Relaxed structures: Fm-3m Rh(111) on Fm-3m Co2MnGa(111)

7 cells of Rh(111) on 3 of Co2MnGa(111), with [2-31] along [1-21]; the film is strained by −2.4% and −2.4% in the plane and +1.5% along its normal. The learned potential PET-MAD placed the film on the substrate, for up to three pairs of terminations. DFT then relaxed up to 6 Å on each side of the interface, with the rest of the substrate held and the rest of the film rigid, and the same atoms of each slab alone.

The interface (Co24Ga12Mn12Rh42), relaxed in r2SCAN+rVV10:
90
Lattice="0 6.9319 0 -6.0032 -3.466 0 0 0 38.4" pbc="T T F"
Ga -4.002 -2.311 6.608
Ga -2.001 1.155 6.608
Ga 0 4.621 6.608
Co -2.001 -1.155 7.425
Co -4.002 2.311 7.425
Co 0 2.311 7.425
Mn -4.002 0 8.242
Mn 0 0 8.242
Mn -2.001 3.466 8.242
Co -4.002 -2.311 9.059
Co -2.001 1.155 9.059
Co 0 4.621 9.059
Ga -2.001 -1.155 9.876
Ga -4.002 2.311 9.876
Ga 0 2.311 9.876
Co -4.002 0 10.692
Co 0 0 10.692
Co -2.001 3.466 10.692
Mn -4.002 -2.311 11.509
Mn -2.001 1.155 11.509
Mn 0 4.621 11.509
Co -2.001 -1.155 12.326
Co -4.002 2.311 12.326
Co 0 2.311 12.326
Ga -4.002 0 13.143
Ga 0 0 13.143
Ga -2.001 3.466 13.143
Co -3.998 -2.307 13.943
Co -1.997 1.151 13.943
Co -0.004 4.62 13.944
Mn -6.001 -1.156 14.748
Mn -4 2.31 14.735
Mn -1.998 5.776 14.818
Co -4.013 0.018 15.666
Co -2.006 3.444 15.669
Co -5.977 3.469 15.668
Ga -3.967 -2.262 16.338
Ga -1.971 1.103 16.339
Ga -0.053 4.624 16.339
Co -5.998 -1.156 17.11
Co -3.997 2.31 17.187
Co -1.995 5.777 17.4
Mn -4.133 -0.469 18.4
Mn -0.331 0.355 18.402
Mn -1.517 3.584 18.4
Co -2.583 1.428 18.721
Co -5.467 1.532 18.721
Co -3.933 3.977 18.718
Rh -1.994 -1.149 19.99
Rh -4.563 -1.629 20.748
Rh -1.119 1.312 20.749
Rh -3.725 0.811 20.766
Rh -5.43 2.831 20.764
Rh -2.827 3.298 20.761
Rh -0.296 3.791 20.75
Rh -5.993 -1.154 22.948
Rh -3.402 -0.669 22.929
Rh -0.861 -0.173 22.93
Rh -1.706 4.31 22.932
Rh -5.14 1.327 22.97
Rh -2.565 1.81 22.97
Rh -4.269 3.799 22.969
Rh -5.705 -2.637 25.162
Rh -4.849 -0.165 25.16
Rh -2.277 0.327 25.159
Rh -3.991 2.312 25.159
Rh -1.417 2.807 25.16
Rh -3.126 4.79 25.16
Rh -0.563 5.287 25.16
Rh -4.559 -1.652 27.384
Rh -3.702 0.824 27.384
Rh -1.129 1.319 27.384
Rh -5.417 2.805 27.384
Rh -2.844 3.3 27.384
Rh -0.271 3.795 27.384
Rh -1.986 5.776 27.384
Rh -5.981 -1.156 29.575
Rh -3.408 -0.661 29.575
Rh -0.835 -0.166 29.575
Rh -5.123 1.32 29.575
Rh -2.55 1.815 29.575
Rh -4.266 3.795 29.575
Rh -1.693 4.29 29.575
Rh -5.698 -2.641 31.753
Rh -4.84 -0.165 31.753
Rh -2.267 0.33 31.753
Rh -3.982 2.31 31.753
Rh -1.41 2.806 31.753
Rh -3.125 4.786 31.753
Rh -0.552 5.281 31.753

The strained slab of Fm-3m Rh(111) alone (Rh42), relaxed in r2SCAN+rVV10:
42
Lattice="0 6.9319 0 -6.0032 -3.466 0 0 0 24" pbc="T T F"
Rh -4.461 -1.632 6.52
Rh -3.603 0.844 6.52
Rh -1.03 1.339 6.52
Rh -5.318 2.825 6.52
Rh -2.745 3.32 6.52
Rh -0.173 3.815 6.52
Rh -1.888 5.795 6.52
Rh -5.891 -1.136 8.698
Rh -3.318 -0.641 8.698
Rh -0.745 -0.146 8.698
Rh -5.033 1.34 8.698
Rh -2.46 1.835 8.698
Rh -4.175 3.815 8.698
Rh -1.603 4.311 8.698
Rh -5.605 -2.62 10.89
Rh -4.748 -0.144 10.89
Rh -2.175 0.351 10.89
Rh -3.89 2.332 10.89
Rh -1.317 2.827 10.89
Rh -3.032 4.807 10.89
Rh -0.46 5.303 10.89
Rh -4.465 -1.629 13.111
Rh -3.608 0.846 13.111
Rh -1.035 1.341 13.111
Rh -5.323 2.827 13.111
Rh -2.75 3.322 13.111
Rh -0.177 3.817 13.111
Rh -1.892 5.798 13.111
Rh -5.887 -1.134 15.302
Rh -3.314 -0.639 15.302
Rh -0.741 -0.144 15.302
Rh -5.029 1.342 15.302
Rh -2.457 1.837 15.302
Rh -4.172 3.817 15.302
Rh -1.599 4.312 15.302
Rh -5.604 -2.619 17.48
Rh -4.746 -0.143 17.48
Rh -2.173 0.352 17.48
Rh -3.889 2.333 17.48
Rh -1.316 2.828 17.48
Rh -3.031 4.808 17.48
Rh -0.458 5.303 17.48

The interface (Co24Ga12Mn12Rh42), relaxed in r2SCAN+rVV10:
90
Lattice="0 6.9319 0 -6.0032 -3.466 0 0 0 38.4" pbc="T T F"
Co -4.002 -2.311 6.56
Co -2.001 1.155 6.56
Co 0 4.621 6.56
Mn -2.001 -1.155 7.377
Mn -4.002 2.311 7.377
Mn 0 2.311 7.377
Co -4.002 0 8.194
Co 0 0 8.194
Co -2.001 3.466 8.194
Ga -4.002 -2.311 9.011
Ga -2.001 1.155 9.011
Ga 0 4.621 9.011
Co -2.001 -1.155 9.828
Co -4.002 2.311 9.828
Co 0 2.311 9.828
Mn -4.002 0 10.645
Mn 0 0 10.645
Mn -2.001 3.466 10.645
Co -4.002 -2.311 11.461
Co -2.001 1.155 11.461
Co 0 4.621 11.461
Ga -2.001 -1.155 12.278
Ga -4.002 2.311 12.278
Ga 0 2.311 12.278
Co -4.002 0 13.095
Co 0 0 13.095
Co -2.001 3.466 13.095
Mn -4.001 -2.311 13.902
Mn -2 1.154 13.902
Mn 0 4.621 13.902
Co -6.001 -1.156 14.727
Co -4 2.31 14.725
Co -1.999 5.775 14.742
Ga -3.999 0.003 15.567
Ga -6 3.462 15.568
Ga -2.003 3.466 15.569
Co -4.001 -2.306 16.344
Co -1.995 1.152 16.343
Co -0.003 4.618 16.345
Mn -6.002 -1.156 17.174
Mn -4 2.311 17.169
Mn -1.999 5.776 17.182
Co -3.882 0.053 18.169
Co -2.104 3.541 18.176
Co -0.01 6.802 18.172
Ga -4.172 -2.22 18.665
Ga -5.993 0.962 18.666
Ga -1.837 1.255 18.663
Rh -1.997 -1.15 19.892
Rh -4.57 -0.648 20.619
Rh -0.278 0.832 20.617
Rh -1.144 3.308 20.625
Rh -2.906 1.301 20.777
Rh -5.427 1.885 20.774
Rh -3.66 3.776 20.777
Rh -3.416 -1.63 22.879
Rh -6 -1.146 22.853
Rh -1.71 0.323 22.874
Rh -4.3 0.826 22.93
Rh -2.555 2.809 22.93
Rh -5.146 3.326 22.931
Rh -0.875 4.803 22.873
Rh -4.86 -2.129 25.108
Rh -3.139 -0.155 25.103
Rh -5.72 0.338 25.107
Rh -1.422 1.826 25.11
Rh -4 2.322 25.111
Rh -2.286 4.309 25.102
Rh -0.574 6.28 25.101
Rh -2.004 -1.141 27.329
Rh -4.577 -0.646 27.329
Rh -0.288 0.839 27.329
Rh -2.861 1.334 27.329
Rh -5.434 1.829 27.329
Rh -1.146 3.315 27.329
Rh -3.719 3.81 27.329
Rh -3.437 -1.643 29.52
Rh -1.722 0.337 29.52
Rh -4.295 0.832 29.52
Rh -0.007 2.318 29.52
Rh -2.579 2.813 29.52
Rh -5.152 3.308 29.52
Rh -0.864 4.793 29.52
Rh -4.866 -2.136 31.698
Rh -3.15 -0.155 31.698
Rh -5.723 0.34 31.698
Rh -1.435 1.825 31.698
Rh -4.008 2.321 31.698
Rh -2.293 4.301 31.698
Rh -0.578 6.282 31.698
